Relaxed point defects in CdZnSn2O6 (P-1)

Each is one defect in a periodic cell, named by the atoms that it adds and removes. Nearby atoms may have rearranged, and its site needn't be the most stable one. Unless it was free, the lattice is the bulk crystal's, which may come from another functional.

Sn in place of one Zn atom (Cd8O48Sn17Zn7, charge +2), loosely relaxed in r2SCAN:
80
Lattice="-10.8493 0.0003 -0.0003 -5.3267 -9.4525 -0.0004 4.1386 -3.4335 9.8127" pbc="T T T"
Sn -13.945 -7.972 0.621
Zn -8.596 -8.002 0.745
Zn -11.343 -3.298 0.745
Zn -5.923 -3.282 0.75
O -4.2 -6.361 1.134
O -9.714 -6.323 1.213
O -7.026 -1.576 1.18
O -1.597 -1.604 1.208
O -14.906 -9.565 1.283
O -12.12 -7.919 1.278
O -6.747 -7.913 1.306
O -12.268 -4.921 1.341
O -6.821 -4.916 1.35
O -9.501 -3.177 1.3
O -4.097 -3.195 1.348
O -9.494 -9.627 1.363
Sn -5.951 -9.531 2.246
Sn -8.672 -4.802 2.229
Sn -11.297 -9.574 2.277
Sn -3.229 -4.782 2.266
Sn -8.718 -1.703 2.515
Sn -3.312 -1.684 2.54
Sn -11.375 -6.359 2.577
Sn -6.031 -6.416 2.554
O -12.978 -9.716 3.486
O -10.733 -8.032 3.541
O -5.257 -8.04 3.514
O -7.798 -6.185 3.527
O -2.352 -6.233 3.471
O -4.861 -5.061 3.518
O -8.028 -3.317 3.546
O 0.356 -1.42 3.458
O -7.537 -9.753 3.574
O -10.291 -4.971 3.565
O -2.613 -3.315 3.59
O -5.083 -1.457 3.565
Cd -8.7 -8.019 4.438
Cd -6.001 -3.318 4.377
Cd -0.566 -3.231 4.43
Cd -3.256 -8.023 4.468
Cd -11.472 -9.612 5.414
Cd -5.998 -9.58 5.406
Cd -8.797 -4.89 5.42
Cd -3.364 -4.901 5.415
O -9.422 -9.56 6.245
O -3.971 -9.589 6.246
O -6.737 -4.894 6.212
O -4.511 -3.139 6.243
O -12.374 -11.438 6.294
O -6.896 -11.441 6.274
O -7.163 -7.896 6.294
O -1.729 -7.885 6.306
O -9.705 -6.725 6.302
O -4.28 -6.729 6.295
O -1.354 -4.849 6.292
O 0.917 -3.155 6.284
Sn -8.685 -11.207 7.17
Sn -3.305 -11.226 7.301
Sn -6.055 -6.504 7.306
Sn -0.625 -6.477 7.303
Sn -6.157 -3.401 7.505
Sn -8.787 -8.081 7.593
Sn -3.382 -8.093 7.585
Sn -0.71 -3.361 7.602
O -8.022 -9.754 8.536
O -2.586 -9.715 8.53
O -5.211 -8.005 8.482
O 0.244 -7.962 8.507
O -5.278 -4.957 8.479
O 0.123 -4.971 8.526
O 2.903 -3.28 8.466
O -2.598 -3.216 8.481
O -10.475 -11.25 8.567
O -5.033 -11.289 8.625
O -7.769 -6.566 8.625
O -2.348 -6.583 8.628
Zn -0.786 -9.483 9.007
Zn -3.426 -4.924 9.007
Zn -6.148 -9.611 9.071
Zn 1.967 -4.884 9.072

One interstitial Zn atom (Cd18O108Sn36Zn19, charge +2), relaxed in r2SCAN:
181
Lattice="-9.4719 1.2933 9.8125 -9.5632 3.4336 -9.8128 -10.7513 -9.4524 -0.0005" pbc="T T T"
Zn -18.257 -4.634 -9.092
O -11.222 1.798 -8.606
O -19.144 -6.225 -8.47
O -13.761 0.203 -8.429
Sn -15.618 -2.968 -7.643
Sn -10.219 3.334 -7.572
Sn -12.877 -1.391 -7.539
Sn -12.941 1.746 -7.303
O -17.155 -6.302 -6.255
O -20.354 -4.611 -6.261
O -14.938 -4.468 -6.266
O -17.238 -2.778 -6.288
O -14.612 -1.685 -6.282
O -14.688 2.023 -6.275
O -9.279 1.996 -6.267
O -11.828 3.113 -6.274
O -11.989 -2.749 -6.248
O -12.272 0.099 -6.225
Cd -18.339 -4.593 -5.456
Cd -15.573 0.221 -5.452
Cd -12.82 -4.649 -5.448
Cd -10.18 0.158 -5.41
Zn -15.584 -2.997 -4.906
Cd -20.981 -6.177 -4.403
Cd -15.591 -6.233 -4.359
Cd -18.345 -1.367 -4.366
Cd -12.822 -1.421 -4.36
Cd -15.66 3.312 -4.405
O -18.888 -6.117 -3.59
O -13.527 -6.115 -3.567
O -22.084 -4.422 -3.567
O -11.275 -4.38 -3.573
O -19.173 -3.27 -3.568
O -21.685 -1.408 -3.574
O -10.808 -1.408 -3.552
O -19.439 0.343 -3.564
O -14.006 0.285 -3.553
O -16.554 1.415 -3.569
O -13.602 3.304 -3.569
O -16.55 -4.326 -3.533
O -13.924 -3.234 -3.526
O -16.228 -1.543 -3.544
O -8.581 0.32 -3.54
O -11.131 1.439 -3.543
O -5.72 1.411 -3.541
Sn -20.97 -3.04 -2.553
Sn -12.799 -7.773 -2.52
Sn -10.125 -3.039 -2.504
Sn -18.314 1.693 -2.519
Sn -12.891 1.692 -2.515
Sn -7.466 1.687 -2.512
Sn -23.714 -4.644 -2.273
Sn -18.283 -4.627 -2.277
Sn -12.853 -4.644 -2.269
Sn -21.048 0.098 -2.267
Sn -15.617 0.102 -2.269
Sn -15.543 -3.046 -2.171
Sn -10.19 0.1 -2.242
Sn -4.778 0.073 -2.241
O -12.011 -6.252 -1.355
O -17.397 -6.221 -1.388
O -25.531 -4.547 -1.355
O -20.102 -4.53 -1.371
O -20.196 -1.526 -1.361
O -17.445 0.146 -1.39
O -22.861 -6.24 -1.335
O -9.278 -4.54 -1.33
O -9.365 -1.519 -1.314
O -3.926 -1.54 -1.333
O -12.014 0.208 -1.34
O -6.595 0.202 -1.322
O -17.527 3.198 -1.342
O -14.52 -7.847 -1.211
O -14.611 -4.574 -1.231
O -22.691 -3.122 -1.232
O -11.884 -3.101 -1.227
O -6.44 -3.099 -1.222
O -14.767 -1.446 -1.238
O -20.032 1.601 -1.204
O -14.621 1.613 -1.214
O -9.183 1.634 -1.208
O -17.314 -3.143 -1.12
Zn -23.745 -1.427 -0.899
Zn -21.032 -6.134 -0.763
Zn -7.532 -1.404 -0.762
Zn -15.61 -6.19 -0.718
Zn -10.194 -6.15 -0.746
Zn -18.404 -1.402 -0.706
Zn -12.906 -1.38 -0.723
Zn -15.707 3.313 -0.745
Zn -22.223 -3.322 0.701
Zn -11.412 -3.296 0.75
Zn -5.984 -3.261 0.711
Zn -14.06 -8.051 0.751
Zn -19.597 1.404 0.757
Zn -14.186 1.416 0.763
Zn -8.749 1.428 0.765
Zn -16.885 -3.299 0.893
O -23.319 -1.582 1.119
O -15.156 -6.354 1.217
O -20.601 -6.327 1.201
O -9.715 -6.349 1.227
O -6.988 -4.875 1.229
O -25.868 -3.276 1.24
O -17.941 -1.604 1.23
O -12.494 -1.611 1.214
O -7.078 -1.605 1.205
O -15.262 3.117 1.222
O -12.231 -7.933 1.312
O -17.776 -4.939 1.338
O -12.32 -4.912 1.33
O -15.015 -3.191 1.313
O -9.675 -0.18 1.338
O -4.248 -0.202 1.318
O -17.771 1.516 1.337
O -12.36 1.532 1.344
O -6.918 1.539 1.33
O -23.188 -4.865 1.391
O -20.433 -3.2 1.356
O -9.592 -3.198 1.354
O -20.531 -0.196 1.368
O -15.106 -0.181 1.357
Sn -14.156 -4.81 2.226
Sn -6.066 -0.074 2.237
Sn -25.015 -4.821 2.274
Sn -19.583 -4.825 2.264
Sn -8.746 -4.805 2.267
Sn -16.922 -0.083 2.275
Sn -11.492 -0.085 2.257
Sn -22.32 -6.416 2.516
Sn -16.888 -6.413 2.533
Sn -11.473 -6.413 2.505
Sn -14.233 -1.682 2.518
Sn -8.8 -1.677 2.515
Sn -16.991 3.036 2.522
Sn -19.663 -1.687 2.55
O -13.232 -6.166 3.522
O -15.778 -5.015 3.528
O -13.515 -3.318 3.537
O -16 -1.454 3.543
O -10.558 -1.445 3.54
O -13.113 -0.314 3.549
O -7.679 -0.314 3.545
O -16.174 -8.043 3.557
O -18.653 -6.173 3.552
O -24.078 -6.136 3.57
O -21.194 -5.066 3.561
O -10.324 -5.07 3.573
O -18.948 -3.319 3.572
O -8.073 -3.334 3.564
O -18.551 -0.305 3.567
O -16.28 1.422 3.571
O -10.86 1.413 3.56
Cd -14.118 -8.017 4.388
Cd -16.89 -3.293 4.434
Cd -11.473 -3.286 4.382
Cd -14.221 1.419 4.403
Cd -8.804 1.432 4.401
Cd -19.597 -4.871 5.428
Cd -14.18 -4.869 5.377
Cd -16.951 -0.144 5.425
Cd -11.515 -0.139 5.409
O -17.959 -7.844 6.263
O -20.513 -6.711 6.269
O -15.071 -6.707 6.271
O -17.555 -4.843 6.274
O -15.291 -3.146 6.282
O -17.839 -1.994 6.29
O -12.415 -1.987 6.257
O -14.894 -0.118 6.252
O -9.459 -0.118 6.25
O -12.638 1.608 6.263
Sn -16.839 -6.478 7.296
Sn -14.18 -1.748 7.275
Sn -19.58 -8.071 7.554
Sn -16.915 -3.351 7.584
O -16.054 -4.969 8.499
O -13.292 -3.22 8.472
O -10.647 1.475 8.472
O -18.58 -6.544 8.597
Zn -11.565 -0.137 9.045

Zn in place of one Sn atom (Cd18O108Sn35Zn19, charge -2), relaxed in r2SCAN:
180
Lattice="-9.4719 1.2933 9.8125 -9.5632 3.4336 -9.8128 -10.7513 -9.4524 -0.0005" pbc="T T T"
Zn -18.215 -4.595 -9.033
O -11.216 1.827 -8.613
O -19.143 -6.215 -8.502
O -16.47 -1.472 -8.484
O -13.718 0.237 -8.48
Sn -20.953 -6.102 -7.56
Sn -12.87 -1.382 -7.559
Sn -15.609 -2.98 -7.302
Sn -12.935 1.752 -7.298
O -17.157 -6.309 -6.295
O -20.294 -4.606 -6.282
O -14.867 -4.599 -6.287
O -17.379 -2.757 -6.301
O -11.937 -2.732 -6.268
O -14.493 -1.6 -6.273
O -12.234 0.122 -6.254
O -14.707 1.982 -6.28
O -9.291 1.964 -6.31
O -11.826 3.125 -6.267
Cd -12.847 -4.577 -5.397
Cd -15.609 0.135 -5.396
Cd -10.182 0.152 -5.389
Cd -18.272 -4.585 -5.223
Cd -20.969 -6.151 -4.37
Cd -15.586 -6.147 -4.377
Cd -18.325 -1.459 -4.383
Cd -12.918 -1.444 -4.387
Cd -15.655 3.29 -4.401
O -18.954 -6.17 -3.624
O -13.502 -6.147 -3.563
O -22.122 -4.405 -3.57
O -16.641 -4.433 -3.583
O -19.223 -3.244 -3.581
O -16.254 -1.396 -3.584
O -5.705 1.415 -3.572
O -11.253 -4.423 -3.536
O -13.804 -3.282 -3.521
O -21.697 -1.421 -3.54
O -10.856 -1.415 -3.548
O -19.441 0.318 -3.548
O -14.009 0.319 -3.547
O -8.585 0.304 -3.53
O -11.146 1.435 -3.54
O -16.555 1.453 -3.53
O -13.615 3.316 -3.549
Sn -12.808 -7.773 -2.516
Sn -20.908 -3.081 -2.521
Sn -15.63 -3.085 -2.517
Sn -10.143 -3.043 -2.511
Sn -18.323 1.678 -2.513
Sn -12.899 1.687 -2.506
Sn -7.478 1.763 -2.534
Sn -15.632 0.067 -2.251
Sn -4.803 0.091 -2.255
Zn -18.303 -4.657 -2.194
Sn -23.707 -4.63 -2.248
Sn -12.891 -4.639 -2.244
Sn -21.058 0.068 -2.241
Sn -10.201 0.092 -2.245
O -14.771 -1.541 -1.357
O -6.62 0.186 -1.359
O -22.872 -6.255 -1.33
O -17.459 -6.287 -1.322
O -12.02 -6.256 -1.338
O -25.542 -4.545 -1.344
O -20.147 -4.514 -1.325
O -14.683 -4.55 -1.309
O -9.269 -4.542 -1.338
O -20.209 -1.513 -1.31
O -9.366 -1.533 -1.323
O -3.943 -1.522 -1.332
O -17.455 0.188 -1.339
O -12.03 0.179 -1.334
O -17.543 3.2 -1.334
O -14.524 -7.849 -1.213
O -22.734 -3.097 -1.219
O -17.248 -3.063 -1.203
O -11.86 -3.123 -1.197
O -6.445 -3.115 -1.208
O -20.055 1.615 -1.206
O -14.631 1.602 -1.201
O -9.226 1.606 -1.2
Zn -10.199 -6.151 -0.757
Zn -21.005 -6.108 -0.801
Zn -15.676 -6.142 -0.783
Zn -18.355 -1.477 -0.804
Zn -23.804 -1.424 -0.761
Zn -12.961 -1.432 -0.769
Zn -7.532 -1.407 -0.767
Zn -15.714 3.299 -0.758
Zn -14.077 -8.019 0.741
Zn -22.245 -3.309 0.715
Zn -16.812 -3.317 0.678
Zn -8.74 1.439 0.731
Zn -11.405 -3.302 0.763
Zn -5.981 -3.3 0.751
Zn -19.585 1.424 0.751
Zn -14.171 1.424 0.759
O -20.581 -6.332 1.207
O -15.162 -6.335 1.205
O -9.736 -6.331 1.192
O -23.343 -1.605 1.201
O -17.928 -1.604 1.214
O -12.495 -1.607 1.203
O -7.071 -1.605 1.2
O -15.253 3.115 1.197
O -12.249 -7.927 1.325
O -23.182 -4.909 1.324
O -12.331 -4.916 1.331
O -25.843 -3.198 1.304
O -20.438 -3.19 1.35
O -15.003 -3.199 1.346
O -9.572 -3.199 1.326
O -20.521 -0.171 1.347
O -15.091 -0.189 1.336
O -9.663 -0.179 1.341
O -4.244 -0.182 1.338
O -17.755 1.53 1.319
O -12.341 1.527 1.33
O -17.735 -4.895 1.372
O -6.924 1.524 1.352
Sn -25.002 -4.806 2.249
Sn -19.571 -4.805 2.237
Sn -14.151 -4.815 2.245
Sn -16.919 -0.088 2.242
Sn -11.489 -0.082 2.245
Sn -8.725 -4.816 2.256
Sn -6.064 -0.085 2.252
Sn -22.306 -6.399 2.5
Sn -16.881 -6.406 2.516
Sn -11.456 -6.416 2.515
Sn -19.643 -1.676 2.512
Sn -14.224 -1.683 2.517
Sn -8.799 -1.683 2.51
Sn -16.985 3.052 2.513
O -24.067 -6.167 3.529
O -18.65 -6.169 3.541
O -13.225 -6.171 3.531
O -21.195 -5.027 3.543
O -10.362 -5.014 3.519
O -15.986 -1.439 3.543
O -10.568 -1.446 3.532
O -13.112 -0.3 3.543
O -7.687 -0.309 3.55
O -16.272 1.412 3.542
O -16.17 -8.04 3.56
O -15.763 -5.038 3.56
O -18.942 -3.31 3.566
O -13.506 -3.312 3.556
O -8.089 -3.306 3.552
O -18.537 -0.298 3.552
O -10.851 1.418 3.552
Cd -14.114 -8.016 4.414
Cd -16.885 -3.289 4.395
Cd -11.459 -3.299 4.424
Cd -8.801 1.44 4.402
Cd -14.225 1.455 4.405
Cd -19.617 -4.867 5.4
Cd -14.167 -4.884 5.417
Cd -11.521 -0.151 5.406
Cd -16.946 -0.123 5.413
O -17.964 -7.852 6.268
O -20.508 -6.717 6.277
O -15.098 -6.713 6.275
O -17.567 -4.848 6.26
O -15.297 -3.134 6.268
O -17.846 -1.984 6.277
O -12.418 -1.992 6.283
O -14.891 -0.133 6.25
O -9.469 -0.121 6.256
O -12.629 1.584 6.271
Sn -16.851 -6.477 7.304
Sn -14.185 -1.751 7.298
Sn -16.923 -3.346 7.559
Sn -8.832 1.378 7.566
O -16.075 -4.955 8.482
O -13.322 -3.238 8.483
O -10.652 1.476 8.476
O -18.576 -6.554 8.613
Zn -11.585 -0.133 9.053

One Zn vacancy (Cd18O108Sn36Zn17, charge -2), relaxed in r2SCAN:
179
Lattice="-9.4719 1.2933 9.8125 -9.5632 3.4336 -9.8128 -10.7513 -9.4524 -0.0005" pbc="T T T"
O -11.199 1.844 -8.611
O -19.072 -6.265 -8.457
O -16.492 -1.477 -8.51
O -13.714 0.249 -8.491
Sn -20.9 -6.076 -7.596
Sn -12.893 -1.381 -7.572
Sn -15.647 -3.021 -7.375
Sn -12.92 1.762 -7.302
O -20.333 -4.586 -6.254
O -17.365 -2.713 -6.283
O -11.956 -2.74 -6.281
O -14.523 -1.624 -6.317
O -12.227 0.118 -6.271
O -14.691 1.986 -6.276
O -11.808 3.145 -6.294
O -17.139 -6.345 -6.156
O -14.896 -4.578 -6.215
O -9.288 2.009 -6.244
Cd -18.267 -4.561 -5.473
Cd -12.851 -4.585 -5.397
Cd -15.596 0.124 -5.408
Cd -10.181 0.148 -5.414
Cd -20.999 -6.155 -4.419
Cd -15.569 -6.152 -4.371
Cd -12.889 -1.459 -4.418
Cd -18.331 -1.414 -4.404
Cd -15.659 3.273 -4.343
O -11.253 -4.416 -3.554
O -10.83 -1.435 -3.56
O -13.999 0.273 -3.593
O -13.595 3.296 -3.558
O -18.95 -6.141 -3.544
O -13.516 -6.135 -3.537
O -22.12 -4.435 -3.52
O -16.681 -4.409 -3.539
O -19.237 -3.276 -3.538
O -13.782 -3.291 -3.516
O -21.701 -1.405 -3.541
O -16.28 -1.42 -3.54
O -19.403 0.335 -3.496
O -8.573 0.306 -3.545
O -16.56 1.427 -3.528
O -11.126 1.434 -3.538
O -5.707 1.444 -3.517
Sn -12.8 -7.764 -2.512
Sn -21.008 -3.051 -2.512
Sn -10.129 -3.065 -2.502
Sn -15.555 -3.049 -2.512
Sn -12.899 1.652 -2.506
Sn -7.474 1.689 -2.509
Sn -18.278 1.732 -2.438
Sn -18.305 -4.632 -2.263
Sn -10.191 0.069 -2.26
Sn -23.778 -4.666 -2.218
Sn -12.85 -4.654 -2.223
Sn -21.033 0.093 -2.241
Sn -15.615 0.087 -2.238
Sn -4.78 0.084 -2.241
O -9.271 -4.591 -1.357
O -25.606 -4.48 -1.357
O -22.871 -6.262 -1.328
O -11.954 -6.268 -1.35
O -17.449 -6.244 -1.332
O -14.684 -4.552 -1.328
O -20.117 -4.536 -1.329
O -14.783 -1.557 -1.323
O -20.211 -1.538 -1.324
O -9.336 -1.541 -1.337
O -3.924 -1.527 -1.328
O -17.435 0.19 -1.302
O -11.979 0.156 -1.332
O -6.602 0.189 -1.327
O -17.574 3.295 -1.303
O -14.532 -7.839 -1.196
O -22.729 -3.13 -1.204
O -17.295 -3.119 -1.204
O -11.855 -3.117 -1.197
O -6.43 -3.114 -1.206
O -14.512 1.46 -1.236
O -20.052 1.612 -1.174
O -9.196 1.606 -1.207
Zn -15.623 -6.152 -0.755
Zn -21.047 -6.149 -0.769
Zn -23.807 -1.428 -0.78
Zn -18.375 -1.418 -0.773
Zn -12.961 -1.409 -0.755
Zn -7.516 -1.426 -0.752
Zn -10.089 -6.299 -0.675
Zn -27.076 -4.75 -0.009
Zn -14.272 1.571 0.679
Zn -14.066 -8.025 0.766
Zn -22.273 -3.306 0.756
Zn -16.848 -3.294 0.752
Zn -11.41 -3.311 0.769
Zn -5.983 -3.309 0.763
Zn -19.594 1.437 0.782
Zn -8.745 1.426 0.753
O -20.583 -6.336 1.195
O -15.169 -6.329 1.206
O -9.852 -6.185 1.24
O -23.344 -1.605 1.174
O -17.934 -1.606 1.203
O -12.511 -1.606 1.205
O -7.069 -1.606 1.203
O -12.244 -7.912 1.328
O -17.761 -4.911 1.328
O -12.388 -4.881 1.335
O -25.821 -3.287 1.302
O -20.438 -3.195 1.326
O -15.028 -3.18 1.34
O -9.585 -3.167 1.327
O -20.533 -0.181 1.337
O -9.682 -0.173 1.329
O -4.247 -0.185 1.328
O -6.918 1.52 1.332
O -15.295 3.199 1.27
O -23.168 -4.91 1.37
O -15.093 -0.133 1.36
O -17.789 1.522 1.396
O -12.409 1.545 1.351
Sn -19.583 -4.806 2.241
Sn -8.749 -4.809 2.239
Sn -11.514 -0.067 2.228
Sn -24.994 -4.802 2.318
Sn -14.176 -4.792 2.262
Sn -16.919 -0.085 2.254
Sn -6.06 -0.091 2.261
Sn -22.315 -6.408 2.51
Sn -16.891 -6.412 2.508
Sn -11.464 -6.374 2.508
Sn -19.662 -1.676 2.509
Sn -14.236 -1.659 2.509
Sn -8.809 -1.674 2.512
Sn -16.974 3.041 2.58
O -16.166 -8.035 3.542
O -18.657 -6.165 3.517
O -13.238 -6.157 3.539
O -21.195 -5.03 3.544
O -15.792 -5.03 3.546
O -18.944 -3.306 3.545
O -8.083 -3.303 3.54
O -16 -1.446 3.539
O -10.581 -1.43 3.52
O -7.684 -0.313 3.539
O -10.848 1.415 3.538
O -24.046 -6.159 3.586
O -10.364 -4.996 3.596
O -13.534 -3.289 3.563
O -18.547 -0.316 3.554
O -13.111 -0.306 3.558
O -16.281 1.394 3.604
Cd -14.117 -8.02 4.418
Cd -16.897 -3.286 4.404
Cd -11.474 -3.263 4.419
Cd -14.216 1.448 4.404
Cd -8.795 1.431 4.37
Cd -19.62 -4.874 5.409
Cd -14.185 -4.871 5.416
Cd -16.941 -0.146 5.41
Cd -11.513 -0.135 5.4
O -17.977 -7.829 6.155
O -20.543 -6.722 6.222
O -15.077 -6.732 6.245
O -17.555 -4.824 6.21
O -9.467 -0.145 6.218
O -15.29 -3.113 6.258
O -17.839 -1.984 6.276
O -12.407 -1.983 6.281
O -14.892 -0.122 6.266
O -12.641 1.603 6.268
Sn -16.863 -6.47 7.236
Sn -14.174 -1.752 7.301
Sn -8.843 1.377 7.492
Sn -16.918 -3.345 7.558
O -16.047 -4.95 8.417
O -10.667 1.484 8.442
O -18.542 -6.629 8.539
O -13.302 -3.246 8.474
Zn -11.559 -0.122 9.052
